Relaxed point defects in InNaSSe (R3m)

Each is one defect in a periodic cell, named by the atoms that it adds and removes. Nearby atoms may have rearranged, and its site needn't be the most stable one. Unless it was free, the lattice is the bulk crystal's, which may come from another functional.

Na in place of one Se atom (In12Na13S12Se11, charge +2, atomic moments summing to 0.5 μB), loosely relaxed in r2SCAN:
48
Lattice="-7.8197 2.2574 -6.8016 -1.9549 -7.9008 -6.8016 -9.7747 1.1287 6.8016" pbc="T T T"
Na -8.681 -4.947 -11.386
Na -9.999 -3.029 -9.758
S -9.647 -5.56 -8.403
S -5.803 -5.657 -8.246
S -7.789 -2.204 -8.228
S -11.833 -2.224 -8.13
In -15.631 -4.48 -6.773
In -11.732 -4.482 -6.784
In -7.795 -4.5 -6.846
In -9.786 -1.137 -6.727
In -13.71 -1.146 -6.639
Se -7.807 -6.76 -5.27
Se -3.742 -6.788 -5.289
Se -9.752 -3.388 -5.255
Se -5.863 -3.399 -5.259
Se -7.731 0.163 -5.265
Se -11.68 0.036 -5.176
Se -13.702 -3.393 -5.133
Na -13.676 -5.632 -3.292
Na -9.712 -5.631 -3.264
Na -5.883 -5.638 -3.256
Na -11.686 -2.254 -3.265
Na -7.805 -2.27 -3.276
Na -4.005 -2.328 -3.292
Na -13.659 1.156 -3.248
Na -9.779 1.17 -3.216
Na -15.459 -2.164 -3.136
Na -5.668 0.764 -3.009
S -2.079 -1.216 -1.559
S -9.735 -1.094 -1.462
S -15.646 2.28 -1.479
S -11.66 -4.554 -1.446
S -7.826 -4.498 -1.402
S -13.596 -1.1 -1.396
S -11.742 2.319 -1.402
S -5.887 -1.221 -1.345
In -9.709 -3.288 -0.098
In -13.652 -3.38 0.006
In -15.601 0.014 0.013
In -11.691 0.027 0.027
In -7.785 0.004 -0.006
In -3.922 -0.01 0.046
Se -9.714 1.153 1.504
Se -11.648 -2.352 1.563
Se -7.854 -2.294 1.633
Se -13.673 1.135 1.588
Na -9.759 -1.145 3.508
In -9.955 0.991 6.403

Na in place of one Se atom (In12Na13S12Se11, charge -2, atomic moments summing to 0.6 μB), relaxed in r2SCAN:
48
Lattice="-7.8197 2.2574 -6.8016 -1.9549 -7.9008 -6.8016 -9.7747 1.1287 6.8016" pbc="T T T"
Na -9.978 -3.305 -10.02
S -6.04 -5.546 -8.504
S -9.809 -5.619 -8.319
S -7.882 -2.224 -8.323
S -11.771 -2.25 -8.185
In -15.632 -4.568 -7.207
In -7.842 -4.484 -6.922
In -11.771 -4.489 -6.783
In -9.8 -1.074 -6.797
In -13.81 -1.186 -6.728
In -19.243 -4.309 -6.589
Se -5.881 -3.363 -5.405
Se -7.855 -6.727 -5.348
Se -9.815 -3.424 -5.292
Se -4.084 -6.68 -5.232
Se -11.745 -0.033 -5.206
Se -13.758 -3.344 -5.138
Se -7.876 -0.197 -5.13
Na -16.589 -3.916 -4.525
Na -5.842 -5.58 -3.329
Na -9.765 1.078 -3.289
Na -13.55 1.166 -3.328
Na -13.742 -5.678 -3.188
Na -9.856 -5.612 -3.178
Na -7.904 -2.321 -3.24
Na -11.695 -2.204 -3.241
Na -3.983 -2.233 -3.204
Na -6.122 0.726 -3.055
Na -15.396 -1.821 -2.992
S -7.69 -4.506 -1.682
S -15.576 2.051 -1.735
S -11.924 -4.373 -1.605
S -11.605 2.215 -1.482
S -5.884 -1.22 -1.356
S -2.006 -1.119 -1.405
S -13.565 -1.007 -1.36
S -9.748 -1.155 -1.311
In -13.637 -3.358 -0.033
In -3.902 -0.044 0.011
In -15.66 0.114 0.004
In -11.685 -0.025 0.103
In -7.876 -0.048 0.065
In -9.808 -3.724 0.284
Se -9.813 1.182 1.611
Se -11.865 -2.172 1.725
Se -7.734 -2.169 1.72
Se -13.806 1.205 1.672
Na -9.874 -1.1 3.541

In in place of one S atom (In13Na12S11Se12, charge +1), loosely relaxed in r2SCAN:
48
Lattice="-7.8197 2.2574 -6.8016 -1.9549 -7.9008 -6.8016 -9.7747 1.1287 6.8016" pbc="T T T"
Na -9.745 -3.168 -10.108
S -5.576 -5.679 -8.303
S -7.711 -1.976 -8.311
S -11.741 -2.292 -8.241
In -9.563 -5.562 -7.757
In -7.382 -4.243 -7.02
In -15.722 -4.498 -6.773
In -9.765 -1.132 -6.769
In -12.042 -4.441 -6.651
In -7.871 2.231 -6.731
Se -7.924 -6.832 -5.346
Se -9.881 -3.449 -5.336
Se -3.935 -6.779 -5.158
Se -13.829 -3.367 -5.154
Se -5.809 -3.345 -5.232
Se -11.787 -0.031 -5.236
Se -7.839 -0.02 -5.172
Se -17.676 -3.434 -5.138
Na -9.739 -5.624 -3.292
Na -5.909 -5.637 -3.279
Na -11.769 -2.31 -3.26
Na -7.836 -2.298 -3.275
Na -5.652 1.03 -3.322
Na -13.742 1.119 -3.259
Na -9.892 1.055 -3.27
Na -13.585 -5.702 -3.239
Na -15.664 -2.268 -3.176
Na -3.882 -2.246 -3.222
S -9.795 -1.201 -1.454
S -5.896 -1.129 -1.453
S -11.657 -4.558 -1.418
S -7.808 -4.511 -1.406
S -13.664 -1.112 -1.444
S -1.993 -1.139 -1.386
S -15.636 2.349 -1.424
S -11.767 2.289 -1.447
In -9.803 -3.469 0.03
In -13.576 -3.408 0.014
In -5.875 -3.385 0.005
In -11.743 -0.01 -0.049
In -3.911 0.016 0.037
In -15.596 0.113 0.004
In -7.93 -0.31 0.116
Se -13.651 1.13 1.546
Se -7.88 -2.377 1.639
Se -11.721 -2.236 1.55
Se -9.858 1.086 1.586
Na -9.783 -1.006 3.564

In in place of one S atom (In13Na12S11Se12, charge +3), loosely relaxed in r2SCAN:
48
Lattice="-7.8197 2.2574 -6.8016 -1.9549 -7.9008 -6.8016 -9.7747 1.1287 6.8016" pbc="T T T"
Na -9.789 -3.186 -10.172
S -5.85 -5.594 -8.195
S -11.74 -2.273 -8.237
S -7.771 -2.276 -8.205
In -9.722 -5.61 -7.74
In -15.75 -4.504 -6.783
In -13.711 -1.142 -6.78
In -9.764 -1.113 -6.791
In -7.853 2.241 -6.759
In -12.158 -4.295 -6.686
In -7.37 -4.252 -6.581
Se -7.928 -6.719 -5.428
Se -9.788 -3.506 -5.416
Se -11.789 -0.032 -5.26
Se -3.949 -6.757 -5.221
Se -17.686 -3.439 -5.167
Se -7.829 -0.039 -5.229
Se -13.833 -3.357 -5.09
Se -5.661 -3.265 -5.065
Na -9.914 1.046 -3.378
Na -5.692 1.011 -3.375
Na -9.774 -5.643 -3.253
Na -5.875 -5.624 -3.262
Na -7.814 -2.277 -3.264
Na -13.65 -5.65 -3.213
Na -11.763 -2.288 -3.237
Na -3.797 -2.192 -3.193
Na -13.724 1.116 -3.238
Na -15.712 -2.31 -3.136
S -9.733 -1.168 -1.492
S -15.656 2.286 -1.453
S -11.736 2.318 -1.497
S -11.713 -4.537 -1.45
S -7.82 -4.514 -1.383
S -13.687 -1.127 -1.444
S -5.888 -1.127 -1.444
S -1.953 -1.121 -1.431
In -11.732 -0.002 -0.107
In -9.825 -3.484 0.024
In -13.569 -3.373 0.013
In -3.891 0.002 0.012
In -15.573 0.095 0.008
In -7.846 -0.479 0.106
Se -9.685 1.179 1.3
Se -11.654 -2.189 1.536
Se -13.585 1.165 1.524
Se -7.867 -2.404 1.714
Na -9.766 -1.096 3.59

In in place of one S atom (In13Na12S11Se12, charge -1), loosely relaxed in r2SCAN:
48
Lattice="-7.8197 2.2574 -6.8016 -1.9549 -7.9008 -6.8016 -9.7747 1.1287 6.8016" pbc="T T T"
Na -9.744 -3.159 -10.056
S -5.64 -5.682 -8.255
S -11.71 -2.094 -8.325
S -7.74 -2.033 -8.268
In -9.772 -5.646 -7.969
In -15.684 -4.517 -6.811
In -11.899 -4.408 -6.811
In -7.658 -4.396 -6.791
In -9.766 -1.132 -6.74
In -7.842 2.248 -6.71
Se -13.738 -3.381 -5.267
Se -7.773 -6.817 -5.173
Se -5.833 -3.366 -5.23
Se -11.79 -0.027 -5.227
Se -3.883 -6.779 -5.115
Se -17.606 -3.394 -5.146
Se -9.781 -3.288 -5.13
Se -7.81 0.032 -5.135
Na -9.769 -5.635 -3.322
Na -11.792 -2.313 -3.254
Na -3.829 -2.205 -3.264
Na -9.997 0.998 -3.269
Na -13.775 1.108 -3.268
Na -13.607 -5.678 -3.247
Na -5.863 -5.655 -3.235
Na -15.657 -2.275 -3.167
Na -7.82 -2.252 -3.241
Na -5.665 1.037 -3.243
S -7.817 -4.518 -1.455
S -9.888 -1.269 -1.5
S -5.737 -1.202 -1.514
S -11.922 2.203 -1.5
S -11.687 -4.576 -1.405
S -13.69 -1.127 -1.434
S -15.669 2.333 -1.406
S -1.946 -1.11 -1.344
In -5.834 -3.378 -0.077
In -13.634 -3.405 0.022
In -9.797 -3.434 -0.015
In -7.826 -0.224 -0.03
In -11.706 0.016 -0.024
In -15.626 0.061 0.018
In -3.911 0.015 0.063
Se -11.733 -2.258 1.548
Se -7.838 -2.323 1.532
Se -13.686 1.127 1.563
Se -9.856 1.064 1.644
Na -9.769 -1.049 3.557

In in place of one S atom (In13Na12S11Se12, charge -3), relaxed in r2SCAN:
48
Lattice="-7.8197 2.2574 -6.8016 -1.9549 -7.9008 -6.8016 -9.7747 1.1287 6.8016" pbc="T T T"
In -9.772 -5.639 -13.568
Na -9.744 -3.222 -10.126
In -9.803 -5.657 -8.351
S -5.713 -5.709 -8.267
S -11.667 -2.1 -8.308
S -7.802 -2.087 -8.271
In -15.634 -4.522 -6.852
In -3.943 -4.538 -6.794
In -5.901 -1.142 -6.796
In -9.77 -1.172 -6.742
In -7.917 -4.575 -6.577
In -11.653 -4.543 -6.574
Se -17.552 -3.357 -5.255
Se -13.721 -3.377 -5.269
Se -3.877 -6.769 -5.194
Se -5.886 -3.397 -5.208
Se -11.775 -0.027 -5.224
Se -7.798 0.026 -5.204
Se -7.622 -6.864 -4.884
Se -9.762 -3.174 -4.891
Na -9.764 -5.64 -3.293
Na -3.824 -2.216 -3.256
Na -9.967 1.027 -3.338
Na -5.709 1.071 -3.324
Na -13.691 -5.658 -3.178
Na -15.711 -2.3 -3.167
Na -11.849 -2.281 -3.206
Na -13.762 1.035 -3.21
Na -5.728 -5.672 -3.127
Na -7.779 -2.128 -3.133
S -7.766 -4.48 -1.492
S -9.958 -1.206 -1.483
S -5.688 -1.154 -1.51
S -11.9 2.144 -1.469
S -11.694 -4.549 -1.432
S -13.741 -1.156 -1.44
S -15.655 2.314 -1.432
S -1.936 -1.121 -1.333
In -9.776 -3.369 -0.061
In -5.813 -3.355 -0.091
In -11.682 0.029 0.025
In -3.941 0.027 0.059
In -7.799 0.088 0.226
Se -11.768 -2.28 1.535
Se -7.828 -2.288 1.525
Se -13.726 1.105 1.542
Se -9.971 1.015 1.899
Na -9.783 -1.13 3.62

In in place of one S atom (In13Na12S11Se12, charge +2, atomic moments summing to 0.6 μB), loosely relaxed in r2SCAN:
48
Lattice="-7.8197 2.2574 -6.8016 -1.9549 -7.9008 -6.8016 -9.7747 1.1287 6.8016" pbc="T T T"
Na -9.77 -3.165 -10.156
S -7.746 -2.127 -8.252
S -5.726 -5.635 -8.246
S -11.736 -2.292 -8.238
In -9.606 -5.577 -7.819
In -15.728 -4.5 -6.779
In -7.412 -4.263 -6.76
In -13.703 -1.141 -6.79
In -9.764 -1.117 -6.78
In -12.082 -4.376 -6.664
In -7.861 2.238 -6.743
Se -7.919 -6.777 -5.383
Se -9.832 -3.465 -5.367
Se -11.79 -0.029 -5.251
Se -3.937 -6.771 -5.183
Se -17.675 -3.435 -5.154
Se -7.834 -0.023 -5.197
Se -13.827 -3.364 -5.123
Se -5.738 -3.309 -5.141
Na -5.669 1.01 -3.364
Na -9.757 -5.627 -3.269
Na -5.894 -5.637 -3.267
Na -7.83 -2.287 -3.27
Na -9.911 1.046 -3.316
Na -13.734 1.123 -3.252
Na -13.623 -5.674 -3.223
Na -11.761 -2.299 -3.249
Na -3.84 -2.219 -3.209
Na -15.695 -2.286 -3.15
S -9.762 -1.183 -1.468
S -11.749 2.301 -1.468
S -11.686 -4.546 -1.432
S -7.816 -4.512 -1.398
S -13.676 -1.121 -1.445
S -5.898 -1.123 -1.442
S -1.969 -1.132 -1.415
S -15.646 2.319 -1.437
In -11.735 -0.005 -0.079
In -9.811 -3.473 0.026
In -13.582 -3.395 0.01
In -3.892 0.01 0.023
In -15.591 0.099 0.001
In -7.89 -0.38 0.121
Se -11.693 -2.213 1.537
Se -13.62 1.144 1.53
Se -9.775 1.133 1.462
Se -7.87 -2.39 1.67
Na -9.772 -1.061 3.572

In in place of one S atom (In13Na12S11Se12, charge -2, atomic moments summing to 0.5 μB), relaxed in r2SCAN:
48
Lattice="-7.8197 2.2574 -6.8016 -1.9549 -7.9008 -6.8016 -9.7747 1.1287 6.8016" pbc="T T T"
In -9.782 -5.646 -13.537
Na -9.738 -3.193 -10.091
S -11.681 -2.098 -8.306
S -5.683 -5.699 -8.245
In -9.785 -5.647 -8.193
S -7.778 -2.061 -8.246
In -15.652 -4.526 -6.835
In -3.907 -4.54 -6.779
In -5.88 -1.105 -6.782
In -9.772 -1.147 -6.738
In -11.746 -4.492 -6.641
In -7.81 -4.496 -6.647
Se -13.73 -3.383 -5.264
Se -3.878 -6.779 -5.15
Se -17.572 -3.374 -5.205
Se -5.869 -3.383 -5.21
Se -11.783 -0.026 -5.22
Se -7.807 0.028 -5.164
Se -7.697 -6.846 -5.015
Se -9.772 -3.225 -4.991
Na -9.767 -5.639 -3.302
Na -9.97 1.009 -3.297
Na -5.694 1.061 -3.281
Na -13.663 -5.674 -3.198
Na -5.783 -5.672 -3.168
Na -11.825 -2.295 -3.218
Na -7.799 -2.18 -3.165
Na -3.832 -2.208 -3.241
Na -13.763 1.07 -3.222
Na -15.697 -2.283 -3.145
S -7.788 -4.503 -1.473
S -9.924 -1.232 -1.472
S -5.719 -1.169 -1.495
S -11.905 2.167 -1.477
S -11.694 -4.563 -1.418
S -13.719 -1.146 -1.43
S -15.661 2.323 -1.416
S -1.94 -1.113 -1.333
In -5.821 -3.368 -0.085
In -9.786 -3.402 -0.039
In -11.7 0.024 0.004
In -7.821 -0.038 0.131
In -3.926 0.018 0.062
Se -11.754 -2.269 1.543
Se -7.834 -2.297 1.532
Se -13.713 1.115 1.56
Se -9.92 1.03 1.796
Na -9.785 -1.098 3.608

In in place of one Se atom (In13Na12S12Se11, charge +1), loosely relaxed in r2SCAN:
48
Lattice="-7.8197 2.2574 -6.8016 -1.9549 -7.9008 -6.8016 -9.7747 1.1287 6.8016" pbc="T T T"
Na -9.944 -3.262 -9.779
S -5.853 -5.659 -8.183
S -9.737 -5.621 -8.198
S -7.829 -2.238 -8.177
S -11.779 -2.225 -8.135
In -15.509 -4.67 -7.098
In -3.903 -4.534 -6.776
In -5.872 -1.118 -6.779
In -11.708 -4.512 -6.733
In -7.81 -4.508 -6.749
In -13.702 -1.141 -6.696
In -9.747 -1.114 -6.698
Se -13.857 -3.446 -5.268
Se -7.839 -6.786 -5.186
Se -3.881 -6.718 -5.155
Se -9.793 -3.398 -5.188
Se -5.845 -3.376 -5.213
Se -11.716 0.008 -5.178
Se -7.761 -0.009 -5.158
In -17.842 -3.543 -4.987
Na -5.847 -5.609 -3.268
Na -7.783 -2.265 -3.265
Na -11.758 -2.176 -3.321
Na -13.628 1.053 -3.318
Na -9.68 1.181 -3.319
Na -9.817 -5.67 -3.239
Na -13.727 -5.618 -3.226
Na -3.922 -2.268 -3.213
Na -15.582 -2.227 -3.08
Na -5.843 0.912 -2.973
S -11.763 -4.303 -1.604
S -15.477 2.116 -1.615
S -9.727 -1.002 -1.499
S -11.596 2.235 -1.503
S -7.912 -4.569 -1.41
S -13.641 -1.11 -1.371
S -1.947 -1.125 -1.419
S -5.861 -1.187 -1.331
In -9.835 -3.192 -0.284
In -11.719 0.007 0.032
In -7.809 0.017 0.072
In -3.878 0.018 0.104
Se -7.952 -2.381 1.534
Se -11.671 -2.353 1.574
Se -9.816 1.109 1.605
Se -13.744 1.229 1.577
Na -9.776 -1.176 3.572
In -9.738 1.144 6.596

In in place of one Se atom (In13Na12S12Se11, charge +3), loosely relaxed in r2SCAN:
48
Lattice="-7.8197 2.2574 -6.8016 -1.9549 -7.9008 -6.8016 -9.7747 1.1287 6.8016" pbc="T T T"
Na -9.96 -3.274 -9.843
S -5.844 -5.651 -8.211
S -9.698 -5.6 -8.25
S -7.814 -2.234 -8.202
S -11.816 -2.276 -8.145
In -15.367 -4.681 -7.034
In -11.668 -4.512 -6.766
In -7.809 -4.512 -6.771
In -3.926 -4.519 -6.75
In -9.815 -1.17 -6.741
In -13.706 -1.145 -6.663
In -5.877 -1.143 -6.747
Se -3.809 -6.797 -5.264
Se -7.789 0.104 -5.256
Se -7.833 -6.787 -5.188
Se -13.84 -3.442 -5.184
Se -9.786 -3.39 -5.188
Se -5.877 -3.397 -5.204
In -17.486 -3.344 -5.214
Se -11.722 0.004 -5.193
Na -5.864 -5.635 -3.267
Na -7.811 -2.263 -3.266
Na -11.741 -2.239 -3.267
Na -13.671 1.103 -3.269
Na -9.692 1.176 -3.324
Na -13.717 -5.657 -3.239
Na -9.779 -5.647 -3.248
Na -4.008 -2.317 -3.249
Na -15.444 -2.142 -2.992
Na -5.858 0.895 -3.035
S -2.089 -1.208 -1.529
S -9.737 -0.997 -1.528
S -11.594 2.223 -1.533
S -11.654 -4.544 -1.356
S -15.628 2.339 -1.36
S -7.905 -4.565 -1.305
S -5.921 -1.201 -1.346
S -13.601 -1.082 -1.345
In -9.784 -3.072 -0.22
In -0.264 -0.152 -0.244
In -11.698 0.015 0.045
In -7.788 0.051 0.034
In -3.968 -0.014 0.055
Se -7.94 -2.358 1.607
Se -11.685 -2.34 1.58
Se -9.785 1.126 1.553
Se -13.736 1.212 1.571
Na -9.795 -1.152 3.564

In in place of one Se atom (In13Na12S12Se11, charge -1), relaxed in r2SCAN:
48
Lattice="-7.8197 2.2574 -6.8016 -1.9549 -7.9008 -6.8016 -9.7747 1.1287 6.8016" pbc="T T T"
Na -9.876 -3.383 -9.879
S -5.855 -5.658 -8.222
S -9.791 -5.649 -8.161
S -7.842 -2.293 -8.197
S -11.711 -2.236 -8.188
In -15.7 -4.45 -6.923
In -7.809 -4.51 -6.751
In -13.694 -1.165 -6.769
In -11.746 -4.517 -6.694
In -9.755 -1.138 -6.725
Se -5.817 -3.374 -5.279
Se -7.868 -6.786 -5.188
Se -4.029 -6.718 -5.17
Se -9.77 -3.417 -5.191
Se -13.63 -3.341 -5.171
Se -7.824 -0.091 -5.157
Se -11.735 0.015 -5.208
In -17.658 -3.537 -5.087
Na -13.717 -5.626 -3.252
Na -5.873 -5.605 -3.261
Na -11.716 -2.159 -3.307
Na -7.754 -2.188 -3.32
Na -13.624 1.071 -3.278
Na -9.747 1.221 -3.295
Na -9.781 -5.708 -3.205
Na -3.922 -2.292 -3.22
Na -15.565 -2.23 -3.098
Na -5.887 0.977 -3.018
S -7.751 -4.306 -1.669
S -15.624 1.996 -1.689
S -11.721 -4.326 -1.629
S -9.76 -0.952 -1.49
S -13.621 -1.123 -1.397
S -1.957 -1.14 -1.426
S -11.724 2.306 -1.391
S -5.844 -1.128 -1.337
In -9.739 -3.229 -0.367
In -13.647 -3.43 -0.005
In -15.643 0.039 -0.003
In -11.765 0.04 0.058
In -7.834 0.007 0.086
In -3.89 0.013 0.07
Se -11.625 -2.41 1.513
Se -7.916 -2.387 1.507
Se -9.828 1.076 1.635
Se -13.723 1.08 1.673
Na -9.827 -1.233 3.547
In -9.736 1.085 6.686

In in place of one Se atom (In13Na12S12Se11, charge -3), relaxed in r2SCAN:
48
Lattice="-7.8197 2.2574 -6.8016 -1.9549 -7.9008 -6.8016 -9.7747 1.1287 6.8016" pbc="T T T"
Na -9.834 -3.394 -9.937
S -9.812 -5.665 -8.155
S -5.925 -5.653 -8.208
S -11.657 -2.251 -8.178
S -7.854 -2.301 -8.201
In -15.665 -4.474 -6.957
In -13.743 -1.169 -6.789
In -11.745 -4.512 -6.68
In -7.819 -4.521 -6.738
In -9.752 -1.125 -6.729
Se -5.845 -3.375 -5.307
Se -7.846 -6.75 -5.15
Se -4.006 -6.744 -5.16
In -17.574 -3.381 -5.23
Se -9.761 -3.427 -5.162
Se -13.591 -3.316 -5.159
Se -7.84 -0.106 -5.154
Se -11.719 0.004 -5.209
Na -13.842 -5.65 -3.291
Na -5.776 -5.642 -3.272
Na -11.712 -2.162 -3.253
Na -7.779 -2.191 -3.267
Na -13.592 1.089 -3.257
Na -3.965 -2.281 -3.2
Na -9.747 1.144 -3.247
Na -9.782 -5.649 -3.108
Na -15.544 -2.21 -3.112
Na -5.903 1.067 -3.126
S -7.541 -4.36 -1.761
S -12.011 -4.394 -1.746
S -15.656 1.97 -1.739
S -13.632 -1.097 -1.402
S -9.766 -1.071 -1.374
S -5.835 -1.085 -1.358
S -1.971 -1.138 -1.417
S -11.674 2.236 -1.378
In -11.671 -6.738 -0.154
In -9.773 -3.434 -0.156
In -13.63 -3.416 -0.002
In -15.634 0.067 -0.006
In -7.827 -0.019 0.137
In -3.899 0.018 0.078
In -11.771 -0.024 0.151
Se -11.837 -2.263 1.699
Se -7.717 -2.227 1.651
Se -13.744 1.045 1.695
Se -9.817 1.103 1.68
Na -9.843 -1.254 3.516

In in place of one Se atom (In13Na12S12Se11, charge +2, atomic moments summing to 0.5 μB), loosely relaxed in r2SCAN:
48
Lattice="-7.8197 2.2574 -6.8016 -1.9549 -7.9008 -6.8016 -9.7747 1.1287 6.8016" pbc="T T T"
Na -9.943 -3.197 -9.735
S -5.814 -5.667 -8.171
S -9.722 -5.612 -8.196
S -7.807 -2.202 -8.162
S -11.792 -2.233 -8.121
In -15.493 -4.61 -6.993
In -7.795 -4.502 -6.756
In -3.897 -4.508 -6.768
In -5.849 -1.131 -6.76
In -11.71 -4.502 -6.73
In -13.7 -1.137 -6.677
In -9.77 -1.121 -6.726
Se -7.796 -6.783 -5.194
Se -3.748 -6.748 -5.22
Se -13.809 -3.42 -5.209
Se -9.767 -3.366 -5.192
Se -5.852 -3.387 -5.184
Se -11.682 0.029 -5.184
Se -7.726 0.121 -5.219
In -18.245 -3.729 -4.975
Na -13.723 -5.615 -3.279
Na -9.743 -5.633 -3.282
Na -3.965 -2.288 -3.253
Na -11.744 -2.207 -3.293
Na -13.64 1.079 -3.289
Na -9.695 1.177 -3.27
Na -5.842 -5.636 -3.241
Na -7.797 -2.242 -3.245
Na -15.603 -2.239 -3.111
Na -5.789 0.89 -2.95
S -11.701 -4.42 -1.546
S -2.022 -1.173 -1.532
S -9.739 -1.032 -1.483
S -15.541 2.224 -1.549
S -11.63 2.243 -1.481
S -7.876 -4.55 -1.364
S -13.643 -1.111 -1.381
S -5.874 -1.19 -1.324
In -9.777 -3.208 -0.195
In -11.705 0.013 0.023
In -7.8 0.014 0.067
In -3.898 -0.003 0.068
Se -11.67 -2.342 1.564
Se -7.906 -2.347 1.586
Se -9.782 1.125 1.584
Se -13.726 1.214 1.562
Na -9.765 -1.186 3.52
In -9.861 1.065 6.339

In in place of one Se atom (In13Na12S12Se11, charge -2, atomic moments summing to 0.7 μB), relaxed in r2SCAN:
48
Lattice="-7.8197 2.2574 -6.8016 -1.9549 -7.9008 -6.8016 -9.7747 1.1287 6.8016" pbc="T T T"
Na -9.856 -3.38 -9.894
S -9.81 -5.663 -8.155
S -5.897 -5.654 -8.198
S -7.842 -2.281 -8.194
S -11.685 -2.243 -8.171
In -15.669 -4.462 -6.992
In -13.72 -1.152 -6.785
In -11.752 -4.518 -6.691
In -7.817 -4.516 -6.74
In -9.756 -1.129 -6.725
Se -5.833 -3.37 -5.285
Se -7.853 -6.76 -5.17
Se -4.015 -6.733 -5.155
In -17.618 -3.403 -5.158
Se -9.782 -3.426 -5.173
Se -13.67 -3.348 -5.192
Se -11.727 0 -5.206
Se -7.839 -0.123 -5.149
Na -5.802 -5.63 -3.273
Na -11.735 -2.17 -3.277
Na -7.779 -2.216 -3.264
Na -13.609 1.081 -3.279
Na -9.743 1.143 -3.258
Na -9.799 -5.664 -3.162
Na -13.777 -5.637 -3.249
Na -3.932 -2.275 -3.219
Na -15.558 -2.219 -3.096
Na -5.906 1.051 -3.084
S -11.903 -4.366 -1.683
S -7.605 -4.394 -1.719
S -15.599 2.026 -1.688
S -13.637 -1.1 -1.403
S -9.762 -1.091 -1.388
S -5.83 -1.101 -1.362
S -1.961 -1.135 -1.411
S -11.688 2.251 -1.396
In -9.736 -3.435 -0.177
In -11.693 -6.761 -0.101
In -13.637 -3.416 0
In -15.639 0.054 0.003
In -11.762 -0.013 0.1
In -7.831 -0.014 0.115
In -3.899 0.016 0.079
Se -11.761 -2.289 1.642
Se -7.771 -2.262 1.614
Se -13.736 1.125 1.65
Se -9.832 1.096 1.654
Na -9.814 -1.218 3.543

In in place of one Na atom (In13Na11S12Se12, charge +2), relaxed in r2SCAN:
48
Lattice="-7.8197 2.2574 -6.8016 -1.9549 -7.9008 -6.8016 -9.7747 1.1287 6.8016" pbc="T T T"
Na -9.755 -3.406 -10.028
S -5.885 -5.643 -8.158
S -7.83 -2.28 -8.158
S -11.673 -2.241 -8.157
S -9.762 -5.635 -8.122
In -15.645 -4.502 -6.846
In -9.748 -1.039 -6.834
In -11.737 -4.529 -6.708
In -7.852 -4.537 -6.685
In -4.025 -4.469 -6.704
In -5.88 -1.264 -6.698
In -13.584 -1.074 -6.721
Se -3.882 -6.763 -5.299
Se -17.616 -3.401 -5.296
Se -13.733 -3.364 -5.275
Se -7.792 0.018 -5.3
Se -11.658 0.037 -5.204
Se -5.927 -3.429 -5.103
Se -7.9 -6.763 -5.046
Se -9.8 -3.468 -5.046
In -9.768 -5.643 -3.275
Na -5.783 -5.694 -3.198
Na -13.748 -5.602 -3.244
Na -15.695 -2.293 -3.247
Na -3.904 -2.258 -3.239
Na -11.767 -2.211 -3.233
Na -7.819 -2.172 -3.196
Na -13.661 1.062 -3.231
Na -9.731 1.152 -3.216
Na -5.874 1.157 -3.227
S -11.584 -4.557 -1.622
S -7.916 -4.573 -1.618
S -15.606 2.41 -1.625
S -1.91 -1.105 -1.508
S -13.754 -1.169 -1.428
S -9.772 -1.069 -1.389
S -5.824 -1.086 -1.353
S -11.676 2.23 -1.391
In -11.694 -6.752 -0.08
In -9.762 -3.399 -0.048
In -11.784 -0.032 -0.024
In -3.818 -0.025 -0.031
In -7.835 -0.001 0.094
Se -11.745 -2.286 1.498
Se -7.82 -2.315 1.521
Se -13.718 1.124 1.502
Se -9.733 1.151 1.765
Na -9.768 -1.21 3.558
